Relaxed structures: P42/mnm MgF2(110) on P-4m2 InGaAs2(100) [zincblende (110)]

4 cells of MgF2(110) on 3 of InGaAs2(100), with [001] along [001]; the film is strained by −2.1% and −4.5% in the plane and +1.0% along its normal. The learned potential PET-MAD placed the film on the substrate, for up to three pairs of terminations. DFT then relaxed up to 6 Å on each side of the interface, with the rest of the substrate held and the rest of the film rigid, and the same atoms of each slab alone.

The interface (36 As, 96 F, 18 Ga, 18 In and 48 Mg atoms), relaxed in r2SCAN+rVV10:
216
Lattice="0 5.929 0 -12.3861 0 0 0 0 57.6" pbc="T T F"
As -8.261 1.472 6.618
As -4.133 1.472 6.618
As -0.004 1.472 6.618
Ga -10.325 2.571 7.387
Ga -6.197 2.571 7.387
Ga -2.068 2.571 7.387
In -8.256 0.029 8.853
In -4.128 0.029 8.853
In 0.001 0.029 8.853
As -10.323 4.346 9.047
As -6.194 4.346 9.047
As -2.065 4.346 9.047
As -12.384 1.565 11.023
As -8.255 1.565 11.023
As -4.127 1.565 11.023
Ga -10.32 2.944 11.089
Ga -6.191 2.944 11.089
Ga -2.063 2.944 11.089
In -8.257 0 13.125
In -4.129 0 13.125
In 0 0 13.125
As -10.322 4.327 13.125
As -6.193 4.327 13.125
As -2.064 4.327 13.125
As -8.257 1.602 15.189
As -4.129 1.602 15.189
As 0 1.602 15.189
Ga -10.322 2.965 15.189
Ga -6.193 2.965 15.189
Ga -2.064 2.965 15.189
In -8.257 0 17.253
In -4.129 0 17.253
In 0 0 17.253
As -10.322 4.327 17.253
As -6.193 4.327 17.253
As -2.064 4.327 17.253
As -8.257 1.602 19.318
As -4.129 1.602 19.318
As 0 1.602 19.318
Ga -10.322 2.965 19.318
Ga -6.193 2.965 19.318
Ga -2.064 2.965 19.318
In -8.257 0 21.382
In -4.129 0 21.382
In 0 0 21.382
As -10.322 4.327 21.382
As -6.193 4.327 21.382
As -2.064 4.327 21.382
As -8.257 1.602 23.446
As -4.129 1.602 23.446
As 0 1.602 23.446
Ga -10.322 2.965 23.446
Ga -6.193 2.965 23.446
Ga -2.064 2.965 23.446
In -8.306 0.008 25.518
As -2.012 4.322 25.515
As -6.216 4.356 25.456
In -4.098 5.89 25.461
In -12.363 0.058 25.578
As -10.345 4.298 25.556
As -4.119 1.676 27.461
Ga -6.203 2.992 27.5
As -8.26 1.622 27.609
Ga -2.042 3.007 27.63
As -12.379 1.596 27.745
Ga -10.32 3.016 27.718
In -4.164 5.607 29.023
In -8.163 5.578 29.289
In -0.043 5.576 29.546
As -6.108 4.089 29.656
As -2.208 4.158 29.794
As -10.253 4.179 29.906
F -0.317 0.405 31.766
F -6.996 0.454 31.872
F -0.412 3.415 31.891
F -7.539 3.389 32.143
F -4.721 1.965 32.728
F -10.745 1.958 32.848
F -4.714 4.87 32.753
Mg -0.316 1.923 33.01
F -10.784 4.843 32.99
Mg -6.657 1.912 33.082
F -2.288 1.864 33.088
Mg -3.439 3.416 33.091
Mg -6.653 4.899 33.061
Mg -0.335 4.864 33.088
Mg -9.42 3.409 33.16
F -2.287 4.961 33.183
Mg -3.591 0.453 33.256
Mg -9.746 0.445 33.429
F -8.457 1.792 33.719
F -8.451 5.027 33.689
F -6.256 0.443 34.41
F -0.255 0.459 34.395
F -6.36 3.412 34.415
F -0.352 3.378 34.448
F -3.556 3.404 35.083
F -3.588 0.456 35.16
F -9.827 3.408 35.17
F -9.984 0.45 35.29
Mg -6.588 0.447 36.417
Mg -0.386 0.448 36.424
F -7.838 1.918 36.381
F -1.655 1.91 36.376
Mg -6.614 3.413 36.417
Mg -0.434 3.407 36.431
F -7.84 4.907 36.374
F -1.652 4.91 36.358
Mg -9.729 1.947 36.493
F -5.387 1.942 36.516
Mg -3.522 1.939 36.477
Mg -9.732 4.877 36.49
F -5.385 4.883 36.515
Mg -3.52 4.887 36.469
F -11.606 1.952 36.567
F -11.609 4.869 36.551
F -9.697 0.448 37.772
F -3.504 0.448 37.772
F -9.697 3.413 37.772
F -3.504 3.413 37.772
F -6.599 0.448 38.444
F -0.406 0.448 38.444
F -6.599 3.413 38.444
F -0.406 3.413 38.444
Mg -9.696 0.449 39.745
Mg -3.503 0.449 39.745
F -10.919 1.933 39.747
F -8.473 1.929 39.744
Mg -6.599 1.931 39.745
F -4.726 1.933 39.747
F -2.28 1.929 39.744
Mg -0.406 1.931 39.745
Mg -9.696 3.414 39.745
Mg -3.503 3.414 39.745
F -10.919 4.898 39.747
F -8.473 4.893 39.744
Mg -6.599 4.895 39.745
F -4.726 4.898 39.747
F -2.28 4.893 39.744
Mg -0.406 4.895 39.745
F -6.601 0.448 41.047
F -0.408 0.448 41.047
F -6.601 3.413 41.047
F -0.408 3.413 41.047
F -9.695 0.448 41.719
F -3.502 0.448 41.719
F -9.695 3.413 41.719
F -3.502 3.413 41.719
Mg -6.599 0.449 43.021
Mg -0.406 0.449 43.021
F -11.569 1.929 43.02
Mg -9.696 1.931 43.021
F -7.822 1.933 43.022
F -5.377 1.929 43.02
Mg -3.503 1.931 43.021
F -1.629 1.933 43.022
Mg -6.599 3.414 43.021
Mg -0.406 3.414 43.021
F -11.569 4.893 43.02
Mg -9.696 4.895 43.021
F -7.822 4.898 43.022
F -5.377 4.893 43.02
Mg -3.503 4.895 43.021
F -1.629 4.898 43.022
F -9.697 0.448 44.323
F -3.504 0.448 44.323
F -9.697 3.413 44.323
F -3.504 3.413 44.323
F -6.599 0.448 44.995
F -0.406 0.448 44.995
F -6.599 3.413 44.995
F -0.406 3.413 44.995
F -10.921 1.93 46.318
F -8.468 1.931 46.322
Mg -6.598 1.931 46.254
F -4.728 1.93 46.318
F -2.275 1.931 46.322
Mg -0.405 1.931 46.254
F -10.921 4.895 46.318
F -8.468 4.895 46.322
Mg -6.598 4.896 46.254
F -4.728 4.895 46.318
F -2.275 4.895 46.322
Mg -0.405 4.896 46.254
Mg -9.695 0.449 46.366
Mg -3.502 0.449 46.366
Mg -9.695 3.413 46.366
Mg -3.502 3.413 46.366
F -6.595 0.448 47.569
F -0.402 0.448 47.569
F -6.595 3.413 47.569
F -0.402 3.413 47.569
F -9.702 0.45 48.353
F -3.509 0.45 48.353
F -9.702 3.414 48.353
F -3.509 3.414 48.353
Mg -6.599 0.448 49.466
Mg -0.406 0.448 49.466
Mg -6.599 3.413 49.466
Mg -0.406 3.413 49.466
F -11.61 1.931 49.729
F -7.783 1.93 49.704
F -5.417 1.931 49.729
F -1.59 1.93 49.704
F -11.61 4.895 49.729
F -7.783 4.894 49.704
F -5.417 4.895 49.729
F -1.59 4.894 49.704
Mg -9.695 1.934 49.79
Mg -3.502 1.934 49.79
Mg -9.695 4.899 49.79
Mg -3.502 4.899 49.79
F -9.682 0.452 50.963
F -3.489 0.452 50.963
F -9.682 3.416 50.963
F -3.489 3.416 50.963

The strained slab of P42/mnm MgF2(110) alone (96 F and 48 Mg atoms), relaxed in r2SCAN+rVV10:
144
Lattice="0 5.929 0 -12.3861 0 0 0 0 33.6" pbc="T T F"
F -6.851 0.456 7.237
F -0.657 0.456 7.237
F -6.851 3.42 7.237
F -0.656 3.42 7.237
F -10.832 1.937 8.179
F -4.639 1.937 8.178
F -10.832 4.902 8.178
F -4.64 4.902 8.178
Mg -6.59 1.938 8.374
Mg -0.397 1.938 8.374
Mg -6.59 4.902 8.374
Mg -0.397 4.902 8.374
Mg -9.693 0.455 8.684
Mg -3.5 0.455 8.683
Mg -9.693 3.42 8.684
Mg -3.501 3.42 8.683
F -8.486 1.938 8.774
F -2.293 1.938 8.773
F -8.485 4.902 8.774
F -2.293 4.902 8.773
F -6.392 0.456 9.799
F -0.2 0.456 9.799
F -6.392 3.42 9.799
F -0.2 3.42 9.799
F -9.84 0.455 10.591
F -3.645 0.455 10.59
F -9.84 3.42 10.591
F -3.646 3.42 10.59
F -7.851 1.938 11.744
F -1.658 1.938 11.744
F -7.851 4.902 11.744
F -1.658 4.902 11.744
Mg -6.605 0.455 11.789
Mg -0.412 0.455 11.789
Mg -6.605 3.42 11.789
Mg -0.412 3.42 11.789
F -11.597 1.938 11.935
Mg -9.727 1.937 11.897
F -5.404 1.938 11.936
Mg -3.534 1.937 11.897
F -11.597 4.902 11.935
Mg -9.727 4.902 11.897
F -5.404 4.902 11.936
Mg -3.534 4.902 11.897
F -9.7 0.455 13.166
F -3.507 0.455 13.166
F -9.7 3.42 13.166
F -3.507 3.42 13.166
F -6.602 0.455 13.838
F -0.409 0.455 13.838
F -6.602 3.42 13.838
F -0.409 3.42 13.838
Mg -9.699 0.456 15.139
Mg -3.506 0.456 15.139
F -10.922 1.94 15.141
F -8.476 1.936 15.138
Mg -6.602 1.938 15.139
F -4.729 1.94 15.141
F -2.283 1.936 15.138
Mg -0.409 1.938 15.139
Mg -9.699 3.421 15.139
Mg -3.506 3.421 15.139
F -10.922 4.905 15.141
F -8.476 4.9 15.138
Mg -6.602 4.902 15.139
F -4.729 4.905 15.141
F -2.283 4.9 15.138
Mg -0.409 4.902 15.139
F -6.604 0.455 16.441
F -0.411 0.455 16.441
F -6.604 3.42 16.441
F -0.411 3.42 16.441
F -9.698 0.455 17.113
F -3.506 0.455 17.113
F -9.698 3.42 17.113
F -3.506 3.42 17.113
Mg -6.602 0.456 18.415
Mg -0.409 0.456 18.415
F -11.573 1.936 18.414
Mg -9.699 1.938 18.415
F -7.826 1.94 18.416
F -5.38 1.936 18.414
Mg -3.506 1.938 18.415
F -1.632 1.94 18.416
Mg -6.602 3.421 18.415
Mg -0.409 3.421 18.415
F -11.573 4.9 18.414
Mg -9.699 4.902 18.415
F -7.826 4.905 18.416
F -5.38 4.9 18.414
Mg -3.506 4.902 18.415
F -1.632 4.905 18.416
F -9.7 0.455 19.717
F -3.507 0.455 19.717
F -9.7 3.42 19.717
F -3.507 3.42 19.717
F -6.602 0.455 20.389
F -0.409 0.455 20.389
F -6.602 3.42 20.389
F -0.409 3.42 20.389
Mg -6.601 1.938 21.648
Mg -0.408 1.938 21.648
Mg -6.601 4.902 21.648
Mg -0.408 4.902 21.648
F -10.924 1.937 21.712
F -8.472 1.938 21.716
F -4.731 1.937 21.712
F -2.279 1.938 21.716
F -10.924 4.902 21.712
F -8.472 4.902 21.716
F -4.731 4.902 21.712
F -2.279 4.902 21.716
Mg -9.698 0.455 21.76
Mg -3.505 0.455 21.76
Mg -9.698 3.42 21.76
Mg -3.505 3.42 21.76
F -6.598 0.455 22.963
F -0.405 0.455 22.963
F -6.598 3.42 22.963
F -0.405 3.42 22.963
F -9.705 0.457 23.747
F -3.512 0.457 23.747
F -9.705 3.421 23.747
F -3.512 3.421 23.747
Mg -6.602 0.455 24.86
Mg -0.409 0.455 24.86
Mg -6.602 3.42 24.86
Mg -0.409 3.42 24.86
F -11.613 1.938 25.123
F -7.786 1.937 25.098
F -5.42 1.938 25.123
F -1.593 1.937 25.098
F -11.613 4.902 25.123
F -7.786 4.901 25.098
F -5.42 4.902 25.123
F -1.593 4.901 25.098
Mg -9.698 1.941 25.184
Mg -3.505 1.941 25.184
Mg -9.698 4.905 25.184
Mg -3.505 4.905 25.184
F -9.686 0.459 26.357
F -3.493 0.459 26.357
F -9.686 3.423 26.357
F -3.493 3.423 26.357

The interface (36 As, 96 F, 18 Ga, 18 In and 48 Mg atoms), relaxed in r2SCAN+rVV10:
216
Lattice="0 5.929 0 -12.3861 0 0 0 0 57.6" pbc="T T F"
As -10.328 4.101 6.727
As -6.199 4.101 6.727
As -2.07 4.101 6.727
In -8.263 5.509 7.365
In -4.135 5.509 7.365
In -0.006 5.509 7.365
Ga -10.32 2.978 8.927
Ga -6.192 2.978 8.927
Ga -2.063 2.978 8.927
As -8.257 1.605 8.973
As -4.128 1.605 8.973
As 0 1.605 8.973
As -10.321 4.307 11.042
As -6.193 4.307 11.042
As -2.064 4.307 11.042
In -8.256 5.923 11.065
In -4.128 5.923 11.065
In 0.001 5.923 11.065
As -8.257 1.602 13.115
As -4.129 1.602 13.115
As 0 1.602 13.115
Ga -10.322 2.965 13.115
Ga -6.193 2.965 13.115
Ga -2.064 2.965 13.115
In -8.257 0 15.179
In -4.129 0 15.179
In 0 0 15.179
As -10.322 4.327 15.179
As -6.193 4.327 15.179
As -2.064 4.327 15.179
As -8.257 1.602 17.243
As -4.129 1.602 17.243
As 0 1.602 17.243
Ga -10.322 2.965 17.243
Ga -6.193 2.965 17.243
Ga -2.064 2.965 17.243
In -8.257 0 19.308
In -4.129 0 19.308
In 0 0 19.308
As -10.322 4.327 19.308
As -6.193 4.327 19.308
As -2.064 4.327 19.308
As -8.257 1.602 21.372
As -4.129 1.602 21.372
As 0 1.602 21.372
Ga -10.322 2.965 21.372
Ga -6.193 2.965 21.372
Ga -2.064 2.965 21.372
In -8.257 0 23.436
In -4.129 0 23.436
In 0 0 23.436
As -10.322 4.327 23.436
As -6.193 4.327 23.436
As -2.064 4.327 23.436
Ga -6.208 2.914 25.423
As -8.287 1.574 25.548
As -4.106 1.603 25.49
Ga -2.022 2.946 25.465
Ga -10.324 2.993 25.542
As -12.355 1.556 25.576
As -6.207 4.412 27.368
As -2.028 4.356 27.496
In -4.106 5.923 27.563
In -8.281 0.035 27.707
As -10.311 4.303 27.699
In -12.353 0.037 27.767
Ga -6.138 2.632 28.95
Ga -2.114 2.588 29.157
Ga -10.254 2.627 29.587
As -4.196 1.453 29.724
As -8.039 1.492 29.9
As -0.086 1.493 29.987
F -10.064 3.462 31.591
F -9.973 0.574 31.763
F -3.35 3.562 31.827
F -2.788 0.53 32.068
F -5.636 2.035 32.699
F -11.996 5.032 32.732
F -5.625 5.065 32.656
F -8.069 4.949 32.934
Mg -10.041 4.997 32.878
Mg -6.92 0.584 32.979
F -11.934 2.002 32.967
Mg -10.012 2.012 32.996
Mg -3.692 2.058 32.975
Mg -3.687 5.003 33.034
Mg -0.924 0.566 33.075
F -8.074 2.13 33.117
Mg -6.757 3.55 33.164
Mg -0.613 3.53 33.341
F -1.895 2.181 33.608
F -1.882 4.884 33.665
F -9.98 0.513 34.332
F -3.98 0.576 34.337
F -4.087 3.529 34.344
F -10.083 3.555 34.271
F -6.795 0.554 34.981
F -0.503 0.562 35.081
F -6.756 3.548 35.065
F -0.346 3.535 35.199
F -8.688 2.065 36.248
Mg -9.903 0.56 36.329
Mg -3.723 0.571 36.331
F -2.496 2.064 36.288
Mg -9.952 3.534 36.322
Mg -3.75 3.533 36.333
F -8.684 4.993 36.279
F -2.5 5.004 36.3
F -11.11 2.023 36.445
Mg -6.819 2.042 36.369
F -4.955 2.039 36.43
Mg -0.605 2.033 36.396
Mg -6.815 5.025 36.383
F -4.952 5.03 36.428
Mg -0.61 5.032 36.4
F -11.117 5.035 36.47
F -6.833 0.568 37.677
F -0.64 0.568 37.677
F -6.833 3.533 37.677
F -0.64 3.533 37.677
F -9.927 0.568 38.349
F -3.734 0.568 38.349
F -9.927 3.533 38.349
F -3.734 3.533 38.349
F -11.802 2.049 39.649
F -5.609 2.049 39.649
F -11.802 5.013 39.649
F -5.609 5.013 39.649
Mg -6.831 0.569 39.651
Mg -0.638 0.569 39.651
Mg -9.928 2.051 39.651
F -8.054 2.053 39.652
Mg -3.735 2.051 39.651
F -1.861 2.053 39.652
Mg -6.831 3.534 39.651
Mg -0.638 3.534 39.651
Mg -9.928 5.015 39.651
F -8.054 5.018 39.652
Mg -3.735 5.015 39.651
F -1.861 5.018 39.652
F -9.929 0.568 40.952
F -3.736 0.568 40.952
F -9.929 3.533 40.952
F -3.736 3.533 40.952
F -6.831 0.568 41.624
F -0.638 0.568 41.624
F -6.831 3.533 41.624
F -0.638 3.533 41.624
Mg -9.928 0.569 42.926
Mg -3.735 0.569 42.926
F -8.705 2.049 42.925
F -2.512 2.049 42.925
F -11.151 2.053 42.927
Mg -6.831 2.051 42.926
F -4.958 2.053 42.927
Mg -0.638 2.051 42.926
Mg -9.928 3.534 42.926
Mg -3.735 3.534 42.926
F -11.151 5.018 42.927
F -8.705 5.013 42.925
Mg -6.831 5.015 42.926
F -4.958 5.018 42.927
F -2.512 5.013 42.925
Mg -0.638 5.015 42.926
F -6.833 0.568 44.228
F -0.64 0.568 44.228
F -6.833 3.533 44.228
F -0.64 3.533 44.228
F -9.927 0.568 44.9
F -3.734 0.568 44.9
F -9.927 3.533 44.9
F -3.734 3.533 44.9
F -11.797 2.051 46.227
Mg -9.926 2.051 46.159
F -8.057 2.05 46.223
F -5.604 2.051 46.227
Mg -3.733 2.051 46.159
F -1.864 2.05 46.223
F -11.797 5.015 46.227
Mg -9.926 5.016 46.159
F -8.057 5.015 46.223
F -5.604 5.015 46.227
Mg -3.733 5.016 46.159
F -1.864 5.015 46.223
Mg -6.831 0.569 46.271
Mg -0.638 0.569 46.271
Mg -6.831 3.533 46.271
Mg -0.638 3.533 46.271
F -9.924 0.568 47.475
F -3.731 0.568 47.475
F -9.924 3.533 47.475
F -3.731 3.533 47.475
F -6.838 0.57 48.258
F -0.645 0.57 48.258
F -6.838 3.534 48.258
F -0.645 3.534 48.258
Mg -9.927 0.568 49.371
Mg -3.734 0.568 49.371
Mg -9.927 3.533 49.371
Mg -3.734 3.533 49.371
F -11.111 2.05 49.609
F -4.918 2.05 49.609
F -8.746 2.051 49.635
F -2.553 2.051 49.635
F -11.111 5.014 49.609
F -8.746 5.015 49.635
F -4.918 5.014 49.609
F -2.553 5.015 49.635
Mg -6.83 2.054 49.695
Mg -0.637 2.054 49.695
Mg -6.83 5.019 49.695
Mg -0.637 5.019 49.695
F -6.818 0.572 50.868
F -0.625 0.572 50.868
F -6.818 3.536 50.868
F -0.625 3.536 50.868
